Relaxed surfaces of Sb2Te3 (R-3m)

Miller indices refer to the conventional cell with roughly a = 4.3 Å, c = 30.4 Å. A slab's termination, or an adsorbate's site, needn't be the most stable one. Unless it was free, the lattice is the bulk crystal's, which may come from another functional.

A (0001) slab (Sb2Te3), relaxed in r2SCAN+D4:
5
Lattice="4.2874 0 0 -2.1437 3.713 0 0 0 21.6237" pbc="T T F"
Te 0 0 7.141
Sb 2.144 1.238 8.832
Te 0 2.475 10.812
Sb 0 0 12.792
Te 2.144 1.238 14.483
